Relaxed structures from a DFT study of gaseous GaH2(NH3); name: amminedihydridogallium

They can include metastable forms and fragments. An ion may have rearranged or come apart. Learned potentials proposed many of the starting structures.

The neutral form of GaH2(NH3) (1 Ga, 5 H and 1 N atoms, doublet), relaxed in ωB97X-D3(BJ):
7
pbc="F F F"
Ga -1.099 -0.196 0.794
H -2.084 0.248 -0.376
H -0.597 0.896 1.839
N 0.724 -0.238 -0.416
H 1.526 -0.508 0.143
H 0.896 0.686 -0.797
H 0.635 -0.89 -1.187

The cation of GaH2(NH3) (1 Ga, 5 H and 1 N atoms, charge +1, singlet), relaxed in ωB97X-D3(BJ):
7
pbc="F F F"
Ga -1.003 0.28 0.631
H -2.199 0.003 -0.285
H -0.539 0.772 2.007
N 0.697 -0.204 -0.436
H 1.458 -0.524 0.163
H 1.058 0.604 -0.947
H 0.529 -0.93 -1.133

The anion of GaH2(NH3) (1 Ga, 5 H and 1 N atoms, charge -1, singlet), relaxed in ωB97X-D3(BJ):
7
pbc="F F F"
Ga -1.48 0.591 -0.77
H -1.811 -0.664 0.346
H -0.938 1.665 0.446
N 1.317 -0.504 0.108
H 1.078 0.433 0.425
H 0.502 -1.063 0.351
H 1.332 -0.459 -0.906
